Relaxed structures from a DFT study of an adlayer of NH2 on N-terminated ε-TaN(10-11)

They can include metastable forms and reference structures, such as a clean host or a free molecule. Learned potentials proposed many of the starting structures, and made any amorphous part.

A slab (H28N62Ta48), relaxed in rev-vdW-DF2 with the first 56 atoms held:
138
Lattice="10.7408 0 0 0 10.4199 0 0 0 25" pbc="T T F"
N 3.712 1.023 6
N 9.083 3.628 6
N 3.712 6.233 6
N 9.083 8.838 6
Ta 5.541 0 6.553
Ta 0.17 2.605 6.553
Ta 5.541 5.21 6.553
Ta 0.17 7.815 6.553
Ta 2.224 0 6.961
N 7.594 0.559 6.961
Ta 7.594 2.605 6.961
N 2.224 3.164 6.961
Ta 2.224 5.21 6.961
N 7.594 5.769 6.961
Ta 7.594 7.815 6.961
N 2.224 8.374 6.961
Ta 9.648 0 7.369
Ta 4.277 2.605 7.369
Ta 9.648 5.21 7.369
Ta 4.277 7.815 7.369
N 0.735 1.023 7.922
N 6.106 3.628 7.922
N 0.735 6.233 7.922
N 6.106 8.838 7.922
N 5.292 1.023 8.447
N 10.662 3.628 8.447
N 5.292 6.233 8.447
N 10.662 8.838 8.447
Ta 7.12 0 9
Ta 1.75 2.605 9
Ta 7.12 5.21 9
Ta 1.75 7.815 9
Ta 3.803 0 9.408
N 9.174 0.559 9.408
Ta 9.174 2.605 9.408
N 3.803 3.164 9.408
Ta 3.803 5.21 9.408
N 9.174 5.769 9.408
Ta 9.174 7.815 9.408
N 3.803 8.374 9.408
Ta 0.486 0 9.816
Ta 5.857 2.605 9.816
Ta 0.486 5.21 9.816
Ta 5.857 7.815 9.816
N 2.315 1.023 10.369
N 7.685 3.628 10.369
N 2.315 6.233 10.369
N 7.685 8.838 10.369
N 6.872 1.023 10.894
N 1.501 3.628 10.894
N 6.872 6.233 10.894
N 1.501 8.838 10.894
Ta 8.7 0 11.447
Ta 3.33 2.605 11.447
Ta 8.7 5.21 11.447
Ta 3.33 7.815 11.447
Ta 5.383 0.003 11.847
N 0.009 0.58 11.818
N 5.392 3.181 11.838
Ta 5.382 5.216 11.846
Ta 0.006 7.814 11.832
N 5.4 8.381 11.831
Ta 10.738 2.615 11.852
N 0.028 5.788 11.854
Ta 2.092 0.023 12.235
Ta 7.454 2.609 12.265
Ta 2.089 5.214 12.281
Ta 7.46 7.809 12.277
N 3.906 1.028 12.785
N 9.264 3.634 12.821
N 3.904 6.226 12.794
N 9.272 8.827 12.795
N 3.024 8.829 13.269
N 8.41 0.946 13.403
N 3.053 3.565 13.443
N 8.419 6.177 13.433
Ta 5.013 2.569 13.888
Ta 10.357 5.231 13.892
Ta 4.957 7.763 13.87
Ta 10.374 10.357 13.861
N 1.674 0.586 14.244
N 6.989 3.19 14.221
N 6.934 8.445 14.195
Ta 1.484 2.567 14.319
N 1.638 5.83 14.277
Ta 6.811 -0.001 14.436
Ta 6.908 5.231 14.534
Ta 1.66 7.837 14.555
Ta 8.957 2.488 14.752
Ta 3.616 5.169 14.82
Ta 8.976 7.863 14.845
Ta 3.59 10.316 14.784
N 0.045 8.79 15.013
N 5.261 6.203 15.14
N 5.166 0.989 15.152
N 10.644 3.613 15.209
N 3.639 8.291 15.43
N 10.069 0.907 15.732
N 4.574 3.529 15.754
N 9.981 6.189 15.759
N 7.538 6.819 16.01
N 7.624 1.441 16.058
H 0.224 1.123 16.189
H 6.64 7.259 16.186
H 9.537 0.279 16.342
H 6.694 1.809 16.277
N 1.9 2.431 16.323
H 3.937 2.953 16.315
H 5.415 3.803 16.296
H 9.31 5.68 16.336
H 0.071 6.489 16.329
H 3.782 8.009 16.401
N 10.114 3.443 16.523
N 7.221 4.369 16.479
N 6.378 9.589 16.623
H 2.366 1.593 16.729
H 7.386 3.39 16.706
N 2.843 5.212 16.704
N 1.42 7.568 16.733
H 5.735 8.797 16.693
N 3.17 0.033 16.839
H 8 0.968 16.884
H 2.014 3.301 16.858
H 1.992 5.723 16.945
H 7.88 6.474 16.905
N 9.004 8.775 16.897
H 0.048 2.857 17.043
H 9.99 4.342 16.996
H 7.332 9.341 16.989
H 0.822 8.292 17.133
H 9.939 9.116 17.135
H 5.957 10.353 17.153
H 2.226 7.451 17.349
H 2.578 9.763 17.307
H 7.18 4.895 17.353
H 3.858 0.396 17.497
H 3.378 4.96 17.536
H 8.778 8.113 17.648

A slab (H28N62Ta48), relaxed in rev-vdW-DF2 with the first 56 atoms held:
138
Lattice="10.7408 0 0 0 10.4199 0 0 0 25" pbc="T T F"
N 3.712 1.023 6
N 9.083 3.628 6
N 3.712 6.233 6
N 9.083 8.838 6
Ta 5.541 0 6.553
Ta 0.17 2.605 6.553
Ta 5.541 5.21 6.553
Ta 0.17 7.815 6.553
Ta 2.224 0 6.961
N 7.594 0.559 6.961
Ta 7.594 2.605 6.961
N 2.224 3.164 6.961
Ta 2.224 5.21 6.961
N 7.594 5.769 6.961
Ta 7.594 7.815 6.961
N 2.224 8.374 6.961
Ta 9.648 0 7.369
Ta 4.277 2.605 7.369
Ta 9.648 5.21 7.369
Ta 4.277 7.815 7.369
N 0.735 1.023 7.922
N 6.106 3.628 7.922
N 0.735 6.233 7.922
N 6.106 8.838 7.922
N 5.292 1.023 8.447
N 10.662 3.628 8.447
N 5.292 6.233 8.447
N 10.662 8.838 8.447
Ta 7.12 0 9
Ta 1.75 2.605 9
Ta 7.12 5.21 9
Ta 1.75 7.815 9
Ta 3.803 0 9.408
N 9.174 0.559 9.408
Ta 9.174 2.605 9.408
N 3.803 3.164 9.408
Ta 3.803 5.21 9.408
N 9.174 5.769 9.408
Ta 9.174 7.815 9.408
N 3.803 8.374 9.408
Ta 0.486 0 9.816
Ta 5.857 2.605 9.816
Ta 0.486 5.21 9.816
Ta 5.857 7.815 9.816
N 2.315 1.023 10.369
N 7.685 3.628 10.369
N 2.315 6.233 10.369
N 7.685 8.838 10.369
N 6.872 1.023 10.894
N 1.501 3.628 10.894
N 6.872 6.233 10.894
N 1.501 8.838 10.894
Ta 8.7 0 11.447
Ta 3.33 2.605 11.447
Ta 8.7 5.21 11.447
Ta 3.33 7.815 11.447
Ta 5.359 0.017 11.804
N 5.373 3.179 11.834
Ta 5.372 5.209 11.825
N 0.026 5.784 11.835
N 0.03 0.557 11.859
Ta 0.015 2.593 11.856
Ta 0.008 7.825 11.86
N 5.382 8.395 11.863
Ta 7.448 2.593 12.264
Ta 2.097 5.202 12.285
Ta 7.445 7.832 12.254
Ta 2.121 10.402 12.29
N 3.882 1.05 12.643
N 9.262 3.606 12.799
N 3.897 6.209 12.799
N 9.252 8.837 12.827
N 8.466 6.179 13.322
N 8.414 0.98 13.436
N 3.057 3.553 13.43
N 3.112 8.781 13.394
Ta 4.914 2.488 13.854
Ta 10.394 5.127 13.875
Ta 4.956 7.729 13.931
Ta 10.332 10.403 13.893
N 1.611 0.467 14.248
N 6.899 3.259 14.168
Ta 6.86 5.221 14.204
N 1.628 5.902 14.243
N 6.966 8.386 14.21
Ta 1.528 7.876 14.288
Ta 1.576 2.516 14.489
Ta 6.968 10.399 14.564
Ta 8.901 7.619 14.718
N 5.163 0.593 14.791
Ta 8.888 2.672 14.827
Ta 3.576 5.172 14.872
N 10.708 3.526 15.071
N 5.338 6.119 15.076
N 10.529 8.755 15.272
Ta 3.373 0.016 15.527
N 9.86 1.011 15.751
N 4.732 3.482 15.807
N 10.082 6.135 15.779
N 4.681 8.716 15.828
N 7.372 1.585 16.002
N 2.232 3.966 16.037
H 6.51 2.111 16.144
N 7.65 6.579 16.053
H 5.59 3.844 16.235
H 0.277 6.3 16.16
H 6.67 6.813 16.236
N 2.196 8.717 16.161
H 5.589 8.995 16.22
H 10.636 1.367 16.308
H 1.347 4.399 16.308
H 9.261 0.449 16.354
H 9.609 5.419 16.364
N 1.864 1.335 16.467
H 4.304 2.861 16.504
H 4.312 7.984 16.45
N 7.472 9.51 16.476
N 8.721 3.76 16.738
H 7.977 5.884 16.735
H 2.695 7.945 16.655
H 7.405 8.513 16.7
N 10.387 8.887 16.727
H 1.202 0.609 16.765
N 3.46 6.169 16.837
H 1.404 9.016 16.75
H 7.743 1.374 16.928
H 2.694 3.651 16.888
H 9.432 9.244 16.909
H 10.385 7.931 17.11
H 2.13 1.845 17.313
H 7.914 3.577 17.344
H 9.557 3.607 17.312
H 4.359 6.105 17.325
N 4.133 0.556 17.352
H 7.399 10.034 17.351
H 2.755 5.819 17.495
H 5.052 0.208 17.631
H 3.596 0.791 18.185

A slab (H28N62Ta48), relaxed in rev-vdW-DF2 with the first 56 atoms held:
138
Lattice="10.7408 0 0 0 10.4199 0 0 0 25" pbc="T T F"
N 3.712 1.023 6
N 9.083 3.628 6
N 3.712 6.233 6
N 9.083 8.838 6
Ta 5.541 0 6.553
Ta 0.17 2.605 6.553
Ta 5.541 5.21 6.553
Ta 0.17 7.815 6.553
Ta 2.224 0 6.961
N 7.594 0.559 6.961
Ta 7.594 2.605 6.961
N 2.224 3.164 6.961
Ta 2.224 5.21 6.961
N 7.594 5.769 6.961
Ta 7.594 7.815 6.961
N 2.224 8.374 6.961
Ta 9.648 0 7.369
Ta 4.277 2.605 7.369
Ta 9.648 5.21 7.369
Ta 4.277 7.815 7.369
N 0.735 1.023 7.922
N 6.106 3.628 7.922
N 0.735 6.233 7.922
N 6.106 8.838 7.922
N 5.292 1.023 8.447
N 10.662 3.628 8.447
N 5.292 6.233 8.447
N 10.662 8.838 8.447
Ta 7.12 0 9
Ta 1.75 2.605 9
Ta 7.12 5.21 9
Ta 1.75 7.815 9
Ta 3.803 0 9.408
N 9.174 0.559 9.408
Ta 9.174 2.605 9.408
N 3.803 3.164 9.408
Ta 3.803 5.21 9.408
N 9.174 5.769 9.408
Ta 9.174 7.815 9.408
N 3.803 8.374 9.408
Ta 0.486 0 9.816
Ta 5.857 2.605 9.816
Ta 0.486 5.21 9.816
Ta 5.857 7.815 9.816
N 2.315 1.023 10.369
N 7.685 3.628 10.369
N 2.315 6.233 10.369
N 7.685 8.838 10.369
N 6.872 1.023 10.894
N 1.501 3.628 10.894
N 6.872 6.233 10.894
N 1.501 8.838 10.894
Ta 8.7 0 11.447
Ta 3.33 2.605 11.447
Ta 8.7 5.21 11.447
Ta 3.33 7.815 11.447
Ta 5.358 0.004 11.789
N 5.384 3.182 11.837
Ta 5.355 5.212 11.818
Ta 0.015 7.815 11.849
N 5.381 8.382 11.829
N 0.038 0.563 11.854
Ta 0.009 2.597 11.857
N 0.01 5.776 11.854
Ta 7.458 7.818 12.249
Ta 2.135 0.002 12.303
Ta 7.457 2.601 12.264
Ta 2.076 5.202 12.303
N 3.9 1.066 12.651
N 9.258 3.606 12.811
N 3.884 6.217 12.795
N 9.271 8.826 12.813
N 8.434 0.974 13.375
N 3.051 3.556 13.447
N 8.416 6.18 13.428
N 3.128 8.807 13.363
Ta 4.94 2.523 13.87
Ta 10.33 5.14 13.91
Ta 4.966 7.786 13.885
Ta 10.365 10.359 13.896
Ta 6.827 0.033 14.217
N 6.934 3.149 14.228
N 6.959 8.487 14.161
N 1.647 0.497 14.283
Ta 6.837 5.17 14.328
N 1.588 5.89 14.26
Ta 1.566 7.858 14.267
Ta 1.52 2.564 14.508
Ta 8.89 7.801 14.73
N 5.05 0.782 14.948
Ta 8.889 2.515 14.878
Ta 3.6 5.221 14.868
N 5.356 6.22 15.036
N 10.662 3.525 15.079
N 10.658 8.74 15.313
Ta 3.408 10.41 15.616
N 9.926 0.879 15.743
N 4.697 3.541 15.787
N 9.867 6.168 15.78
N 4.838 8.806 15.856
N 7.386 1.211 15.976
N 2.211 4.06 16.023
N 2.367 8.585 16.085
H 5.588 3.854 16.209
H 5.732 9.172 16.188
H 10.642 1.295 16.333
H 6.547 1.706 16.294
H 1.341 4.537 16.262
N 7.193 5.154 16.348
H 9.194 5.638 16.347
H 10.713 6.33 16.333
H 9.331 0.334 16.356
N 1.99 1.46 16.434
H 4.239 2.943 16.482
H 2.888 7.786 16.542
H 4.565 8.068 16.516
N 8.065 8.195 16.617
H 1.324 0.72 16.702
H 7.048 8.139 16.666
H 1.664 8.946 16.749
H 7.719 0.671 16.781
H 7.833 4.481 16.827
N 10.696 8.979 16.77
N 8.933 3.158 16.927
H 2.639 3.757 16.895
N 3.545 6.184 16.854
H 6.699 5.789 16.973
H 9.733 9.225 17.041
H 0.065 8.049 17.201
H 2.237 1.951 17.297
H 9.841 3.476 17.271
H 4.456 6.095 17.313
H 8.414 7.657 17.417
H 2.853 5.839 17.528
N 3.914 0.237 17.604
H 8.465 2.624 17.662
H 4.651 10.095 18.03
H 3.287 0.559 18.339

A slab (H28N62Ta48), relaxed in rev-vdW-DF2 with the first 56 atoms held:
138
Lattice="10.7408 0 0 0 10.4199 0 0 0 25" pbc="T T F"
N 3.712 1.023 6
N 9.083 3.628 6
N 3.712 6.233 6
N 9.083 8.838 6
Ta 5.541 0 6.553
Ta 0.17 2.605 6.553
Ta 5.541 5.21 6.553
Ta 0.17 7.815 6.553
Ta 2.224 0 6.961
N 7.594 0.559 6.961
Ta 7.594 2.605 6.961
N 2.224 3.164 6.961
Ta 2.224 5.21 6.961
N 7.594 5.769 6.961
Ta 7.594 7.815 6.961
N 2.224 8.374 6.961
Ta 9.648 0 7.369
Ta 4.277 2.605 7.369
Ta 9.648 5.21 7.369
Ta 4.277 7.815 7.369
N 0.735 1.023 7.922
N 6.106 3.628 7.922
N 0.735 6.233 7.922
N 6.106 8.838 7.922
N 5.292 1.023 8.447
N 10.662 3.628 8.447
N 5.292 6.233 8.447
N 10.662 8.838 8.447
Ta 7.12 0 9
Ta 1.75 2.605 9
Ta 7.12 5.21 9
Ta 1.75 7.815 9
Ta 3.803 0 9.408
N 9.174 0.559 9.408
Ta 9.174 2.605 9.408
N 3.803 3.164 9.408
Ta 3.803 5.21 9.408
N 9.174 5.769 9.408
Ta 9.174 7.815 9.408
N 3.803 8.374 9.408
Ta 0.486 0 9.816
Ta 5.857 2.605 9.816
Ta 0.486 5.21 9.816
Ta 5.857 7.815 9.816
N 2.315 1.023 10.369
N 7.685 3.628 10.369
N 2.315 6.233 10.369
N 7.685 8.838 10.369
N 6.872 1.023 10.894
N 1.501 3.628 10.894
N 6.872 6.233 10.894
N 1.501 8.838 10.894
Ta 8.7 0 11.447
Ta 3.33 2.605 11.447
Ta 8.7 5.21 11.447
Ta 3.33 7.815 11.447
Ta 5.348 0.009 11.786
N 5.384 3.177 11.835
Ta 5.358 5.208 11.821
N 0.016 5.783 11.846
Ta 0.01 7.821 11.848
N 5.381 8.388 11.831
N 0.036 0.557 11.852
Ta 0.019 2.593 11.853
Ta 2.13 0.002 12.304
Ta 7.451 2.596 12.263
Ta 2.083 5.203 12.3
Ta 7.456 7.826 12.255
N 3.899 1.066 12.657
N 9.268 3.616 12.786
N 3.892 6.217 12.798
N 9.263 8.831 12.815
N 8.409 0.962 13.401
N 3.057 3.549 13.448
N 8.414 6.17 13.423
N 3.116 8.798 13.363
Ta 4.957 2.525 13.878
Ta 10.355 5.161 13.894
Ta 4.971 7.791 13.892
Ta 10.35 10.366 13.891
N 6.971 8.481 14.183
Ta 6.79 0.046 14.292
N 1.638 0.496 14.281
N 6.97 3.115 14.259
Ta 6.828 5.16 14.334
N 1.601 5.897 14.258
Ta 1.548 7.868 14.268
Ta 1.519 2.561 14.494
Ta 8.985 2.583 14.737
Ta 8.892 7.76 14.735
Ta 3.607 5.218 14.872
N 5.031 0.826 14.994
N 5.362 6.224 15.05
N 10.658 3.55 15.121
N 10.625 8.759 15.302
Ta 3.379 10.41 15.629
N 9.791 0.879 15.701
N 4.7 3.544 15.788
N 9.9 6.146 15.774
N 4.786 8.798 15.845
N 2.21 4.046 16.013
N 2.313 8.583 16.095
H 8.919 0.547 16.165
H 5.604 3.825 16.203
H 5.686 9.174 16.17
H 1.341 4.518 16.268
N 7.215 5.111 16.334
H 9.227 5.599 16.33
H 0.004 6.309 16.328
N 7.143 0.144 16.352
H 10.434 1.179 16.429
N 1.931 1.453 16.429
H 4.248 2.93 16.473
H 4.506 8.047 16.487
H 1.238 0.722 16.648
H 2.84 7.795 16.555
H 7.016 7.822 16.615
N 8.032 7.941 16.622
H 1.591 8.935 16.748
N 10.634 9.023 16.748
N 8.528 2.893 16.794
H 7.778 4.336 16.779
N 3.53 6.181 16.848
H 6.47 0.649 16.935
H 2.643 3.725 16.876
H 7.568 9.767 16.854
H 6.711 5.711 16.984
H 9.729 9.441 16.985
H 7.808 2.284 17.193
H 10.6 8.1 17.207
H 2.129 1.938 17.308
H 4.435 6.102 17.319
H 9.345 2.841 17.407
H 8.392 7.357 17.379
H 2.831 5.836 17.514
N 3.855 0.204 17.618
H 4.547 10.015 18.056
H 3.246 0.581 18.342

A slab (H32N64Ta48), relaxed in rev-vdW-DF2 with the first 56 atoms held:
144
Lattice="10.7408 0 0 0 10.4199 0 0 0 25" pbc="T T F"
N 3.712 1.023 6
N 9.083 3.628 6
N 3.712 6.233 6
N 9.083 8.838 6
Ta 5.541 0 6.553
Ta 0.17 2.605 6.553
Ta 5.541 5.21 6.553
Ta 0.17 7.815 6.553
Ta 2.224 0 6.961
N 7.594 0.559 6.961
Ta 7.594 2.605 6.961
N 2.224 3.164 6.961
Ta 2.224 5.21 6.961
N 7.594 5.769 6.961
Ta 7.594 7.815 6.961
N 2.224 8.374 6.961
Ta 9.648 0 7.369
Ta 4.277 2.605 7.369
Ta 9.648 5.21 7.369
Ta 4.277 7.815 7.369
N 0.735 1.023 7.922
N 6.106 3.628 7.922
N 0.735 6.233 7.922
N 6.106 8.838 7.922
N 5.292 1.023 8.447
N 10.662 3.628 8.447
N 5.292 6.233 8.447
N 10.662 8.838 8.447
Ta 7.12 0 9
Ta 1.75 2.605 9
Ta 7.12 5.21 9
Ta 1.75 7.815 9
Ta 3.803 0 9.408
N 9.174 0.559 9.408
Ta 9.174 2.605 9.408
N 3.803 3.164 9.408
Ta 3.803 5.21 9.408
N 9.174 5.769 9.408
Ta 9.174 7.815 9.408
N 3.803 8.374 9.408
Ta 0.486 0 9.816
Ta 5.857 2.605 9.816
Ta 0.486 5.21 9.816
Ta 5.857 7.815 9.816
N 2.315 1.023 10.369
N 7.685 3.628 10.369
N 2.315 6.233 10.369
N 7.685 8.838 10.369
N 6.872 1.023 10.894
N 1.501 3.628 10.894
N 6.872 6.233 10.894
N 1.501 8.838 10.894
Ta 8.7 0 11.447
Ta 3.33 2.605 11.447
Ta 8.7 5.21 11.447
Ta 3.33 7.815 11.447
N 0.013 0.579 11.814
Ta 0.001 2.612 11.841
N 5.391 3.188 11.843
N 0.013 5.77 11.833
Ta 10.738 7.805 11.813
Ta 5.393 0.01 11.889
Ta 5.39 5.225 11.895
N 5.402 8.392 11.851
Ta 2.098 0.018 12.235
Ta 7.444 2.609 12.263
Ta 2.083 5.217 12.252
Ta 7.465 7.816 12.284
N 3.912 1.034 12.827
N 9.259 3.629 12.788
N 3.903 6.244 12.849
N 9.275 8.831 12.778
N 3.035 8.798 13.336
N 8.409 0.964 13.389
N 3.022 3.571 13.359
N 8.429 6.19 13.399
Ta 10.353 10.393 13.848
Ta 4.989 2.604 13.918
Ta 10.315 5.195 13.895
Ta 5.012 7.815 13.933
N 1.632 0.596 14.185
N 6.976 3.219 14.205
N 1.602 5.752 14.218
N 6.992 8.464 14.222
Ta 1.495 2.558 14.32
Ta 1.506 7.785 14.311
Ta 6.895 0.032 14.508
Ta 6.928 5.224 14.483
Ta 8.98 2.545 14.715
Ta 3.553 5.098 14.748
Ta 3.563 10.31 14.738
Ta 9.05 7.851 14.819
N 0.079 8.832 15.001
N 10.685 3.597 15.218
N 5.18 1.012 15.387
N 5.2 6.194 15.386
N 4.402 8.697 15.649
N 10.083 0.941 15.726
N 4.423 3.511 15.656
N 10.147 6.224 15.755
N 7.705 1.546 16.045
N 7.674 6.7 15.953
H 3.63 2.981 16.066
H 3.641 8.17 16.116
H 0.242 1.204 16.159
H 0.295 6.587 16.166
H 9.603 0.273 16.344
H 6.883 7.253 16.265
H 6.842 1.95 16.396
N 1.851 2.316 16.368
N 1.828 7.51 16.385
N 10.041 3.509 16.496
H 5.917 3.774 16.51
H 9.557 5.927 16.527
H 1.556 10.174 16.541
N 6.801 4.325 16.64
N 2.64 5.006 16.627
H 5.972 8.959 16.55
N 6.737 9.649 16.609
N 2.576 10.201 16.577
H 1.631 5.116 16.72
H 8.138 1.084 16.846
N 5.096 1.248 16.834
H 2.284 1.483 16.795
H 8.017 6.28 16.817
N 5.166 6.41 16.842
H 10.024 4.428 16.948
H 2.324 6.766 16.883
N 9.207 8.627 16.924
H 7.675 9.306 16.924
H 4.821 2.232 16.953
H 1.687 3.053 17.047
H 7.577 3.751 16.968
H 4.957 7.409 16.977
H 1.428 8.192 17.024
H 10.538 2.83 17.087
H 10.181 8.857 17.135
H 4.312 0.692 17.196
H 4.334 5.92 17.194
H 6.38 10.403 17.211
H 2.985 4.361 17.337
H 6.543 5.081 17.288
H 2.885 9.51 17.259
H 8.907 7.99 17.672

A slab (H32N64Ta48), relaxed in rev-vdW-DF2 with the first 56 atoms held:
144
Lattice="10.7408 0 0 0 10.4199 0 0 0 25" pbc="T T F"
N 3.712 1.023 6
N 9.083 3.628 6
N 3.712 6.233 6
N 9.083 8.838 6
Ta 5.541 0 6.553
Ta 0.17 2.605 6.553
Ta 5.541 5.21 6.553
Ta 0.17 7.815 6.553
Ta 2.224 0 6.961
N 7.594 0.559 6.961
Ta 7.594 2.605 6.961
N 2.224 3.164 6.961
Ta 2.224 5.21 6.961
N 7.594 5.769 6.961
Ta 7.594 7.815 6.961
N 2.224 8.374 6.961
Ta 9.648 0 7.369
Ta 4.277 2.605 7.369
Ta 9.648 5.21 7.369
Ta 4.277 7.815 7.369
N 0.735 1.023 7.922
N 6.106 3.628 7.922
N 0.735 6.233 7.922
N 6.106 8.838 7.922
N 5.292 1.023 8.447
N 10.662 3.628 8.447
N 5.292 6.233 8.447
N 10.662 8.838 8.447
Ta 7.12 0 9
Ta 1.75 2.605 9
Ta 7.12 5.21 9
Ta 1.75 7.815 9
Ta 3.803 0 9.408
N 9.174 0.559 9.408
Ta 9.174 2.605 9.408
N 3.803 3.164 9.408
Ta 3.803 5.21 9.408
N 9.174 5.769 9.408
Ta 9.174 7.815 9.408
N 3.803 8.374 9.408
Ta 0.486 0 9.816
Ta 5.857 2.605 9.816
Ta 0.486 5.21 9.816
Ta 5.857 7.815 9.816
N 2.315 1.023 10.369
N 7.685 3.628 10.369
N 2.315 6.233 10.369
N 7.685 8.838 10.369
N 6.872 1.023 10.894
N 1.501 3.628 10.894
N 6.872 6.233 10.894
N 1.501 8.838 10.894
Ta 8.7 0 11.447
Ta 3.33 2.605 11.447
Ta 8.7 5.21 11.447
Ta 3.33 7.815 11.447
N 0.02 0.575 11.84
N 5.391 3.179 11.84
N 0.02 5.784 11.84
N 5.391 8.389 11.84
Ta 5.393 0 11.863
Ta 0.022 2.605 11.864
Ta 5.393 5.21 11.864
Ta 0.022 7.815 11.864
Ta 2.077 0.006 12.254
Ta 7.447 2.611 12.254
Ta 2.077 5.216 12.254
Ta 7.447 7.821 12.254
N 3.903 1.014 12.787
N 9.274 3.619 12.787
N 3.903 6.224 12.787
N 9.274 8.828 12.787
N 8.409 0.966 13.378
N 3.039 3.571 13.378
N 8.409 6.176 13.378
N 3.039 8.781 13.378
Ta 4.952 2.567 13.876
Ta 10.323 5.172 13.876
Ta 4.952 7.777 13.876
Ta 10.322 10.382 13.875
N 1.597 0.619 14.186
N 6.967 3.224 14.186
N 1.597 5.829 14.186
N 6.967 8.434 14.186
Ta 1.621 2.584 14.511
Ta 6.992 5.189 14.511
Ta 1.622 7.794 14.511
Ta 6.992 10.398 14.511
Ta 8.967 2.556 14.708
Ta 3.596 5.161 14.707
Ta 8.967 7.766 14.708
Ta 3.597 10.371 14.708
N 5.3 0.939 15.224
N 10.67 3.544 15.224
N 5.299 6.148 15.224
N 10.67 8.754 15.224
N 9.956 0.917 15.727
N 4.585 3.522 15.727
N 9.956 6.127 15.727
N 4.586 8.732 15.727
N 7.614 1.69 16.053
N 2.243 4.295 16.053
N 7.614 6.9 16.053
N 2.243 9.505 16.052
H 6.74 2.185 16.203
H 1.37 4.789 16.203
H 6.74 7.393 16.203
H 1.369 9.999 16.202
H 9.267 0.431 16.299
H 0.081 1.16 16.28
H 3.897 3.036 16.299
H 5.452 3.765 16.279
H 9.267 5.641 16.299
H 0.081 6.37 16.28
H 3.897 8.247 16.299
H 5.452 8.975 16.28
N 4.697 0.871 16.53
N 10.068 3.476 16.53
N 4.697 6.082 16.53
N 10.068 8.686 16.53
N 1.604 1.812 16.665
N 6.974 4.417 16.666
N 1.604 7.023 16.666
N 6.974 9.627 16.666
H 2.229 1.033 16.868
H 7.602 3.64 16.87
H 2.23 6.244 16.868
H 7.601 8.849 16.868
H 7.97 1.392 16.961
H 4.689 1.78 17.003
H 2.6 3.997 16.962
H 10.061 4.385 17.003
H 7.97 6.602 16.961
H 4.69 6.991 17.002
H 2.599 9.208 16.961
H 10.061 9.595 17.003
H 5.222 0.185 17.092
H 10.593 2.79 17.091
H 5.221 5.395 17.091
H 10.592 8 17.091
H 1.773 2.494 17.407
H 7.139 5.1 17.407
H 1.773 7.704 17.407
H 7.142 10.309 17.407

A slab (H32N64Ta48), relaxed in rev-vdW-DF2 with the first 56 atoms held:
144
Lattice="10.7408 0 0 0 10.4199 0 0 0 25" pbc="T T F"
N 3.712 1.023 6
N 9.083 3.628 6
N 3.712 6.233 6
N 9.083 8.838 6
Ta 5.541 0 6.553
Ta 0.17 2.605 6.553
Ta 5.541 5.21 6.553
Ta 0.17 7.815 6.553
Ta 2.224 0 6.961
N 7.594 0.559 6.961
Ta 7.594 2.605 6.961
N 2.224 3.164 6.961
Ta 2.224 5.21 6.961
N 7.594 5.769 6.961
Ta 7.594 7.815 6.961
N 2.224 8.374 6.961
Ta 9.648 0 7.369
Ta 4.277 2.605 7.369
Ta 9.648 5.21 7.369
Ta 4.277 7.815 7.369
N 0.735 1.023 7.922
N 6.106 3.628 7.922
N 0.735 6.233 7.922
N 6.106 8.838 7.922
N 5.292 1.023 8.447
N 10.662 3.628 8.447
N 5.292 6.233 8.447
N 10.662 8.838 8.447
Ta 7.12 0 9
Ta 1.75 2.605 9
Ta 7.12 5.21 9
Ta 1.75 7.815 9
Ta 3.803 0 9.408
N 9.174 0.559 9.408
Ta 9.174 2.605 9.408
N 3.803 3.164 9.408
Ta 3.803 5.21 9.408
N 9.174 5.769 9.408
Ta 9.174 7.815 9.408
N 3.803 8.374 9.408
Ta 0.486 0 9.816
Ta 5.857 2.605 9.816
Ta 0.486 5.21 9.816
Ta 5.857 7.815 9.816
N 2.315 1.023 10.369
N 7.685 3.628 10.369
N 2.315 6.233 10.369
N 7.685 8.838 10.369
N 6.872 1.023 10.894
N 1.501 3.628 10.894
N 6.872 6.233 10.894
N 1.501 8.838 10.894
Ta 8.7 0 11.447
Ta 3.33 2.605 11.447
Ta 8.7 5.21 11.447
Ta 3.33 7.815 11.447
N 0.006 0.577 11.811
Ta 10.738 2.61 11.843
N 5.394 3.18 11.848
N 0.02 5.783 11.847
Ta 0.003 7.809 11.821
N 5.408 8.389 11.838
Ta 5.389 0.012 11.886
Ta 5.398 5.215 11.887
Ta 2.095 0.023 12.221
Ta 7.448 2.603 12.275
Ta 2.084 5.216 12.263
Ta 7.459 7.811 12.276
N 3.906 1.039 12.825
N 9.26 3.623 12.799
N 3.9 6.235 12.824
N 9.277 8.821 12.78
N 3.03 8.829 13.265
N 8.402 0.939 13.4
N 3.044 3.569 13.413
N 8.425 6.176 13.409
Ta 10.356 10.37 13.845
Ta 4.995 2.586 13.898
Ta 10.325 5.204 13.886
Ta 4.966 7.786 13.868
N 1.625 0.582 14.19
N 6.989 3.192 14.239
N 1.618 5.836 14.237
N 6.948 8.437 14.201
Ta 1.499 2.559 14.312
Ta 6.965 5.208 14.542
Ta 6.847 10.406 14.51
Ta 1.711 7.829 14.58
Ta 8.995 2.506 14.726
Ta 3.553 5.159 14.719
Ta 3.505 10.32 14.716
Ta 9.032 7.857 14.804
N 0.111 8.785 14.975
N 10.688 3.604 15.207
N 5.256 6.204 15.326
N 5.137 0.997 15.418
N 3.748 8.403 15.439
N 10.139 0.925 15.723
N 4.5 3.572 15.688
N 10.074 6.203 15.737
N 7.719 1.396 16.039
N 7.659 6.755 15.962
H 0.294 1.188 16.154
H 3.758 3.059 16.191
H 6.845 7.297 16.231
N 1.923 2.467 16.335
H 5.312 3.867 16.29
H 0.178 6.512 16.273
H 9.643 0.297 16.362
H 6.891 1.839 16.416
H 9.428 5.766 16.388
H 3.912 8.208 16.426
N 10.076 3.469 16.492
N 6.976 4.321 16.623
N 2.756 5.19 16.61
N 6.537 9.508 16.604
H 7.438 3.419 16.723
N 1.492 7.54 16.743
H 5.948 8.672 16.705
H 1.707 10.235 16.706
N 2.717 10.398 16.719
H 8.144 0.907 16.831
H 2.348 1.665 16.83
N 5.213 6.577 16.762
N 5.103 1.258 16.862
H 1.812 3.307 16.903
H 1.884 5.66 16.86
H 8.025 6.418 16.851
N 9.126 8.727 16.884
H 7.511 9.294 16.94
H 5.274 2.25 17.046
H 9.988 4.376 16.959
H 4.226 6.434 17.024
H 10.654 2.839 17.067
H 10.07 9.066 17.08
H 4.141 1.056 17.181
H 5.692 5.796 17.236
H 0.932 8.28 17.162
H 6.107 10.265 17.168
H 2.304 7.398 17.343
H 3.161 4.717 17.42
H 7.33 4.868 17.414
H 3.079 9.695 17.368
H 8.941 8.05 17.634
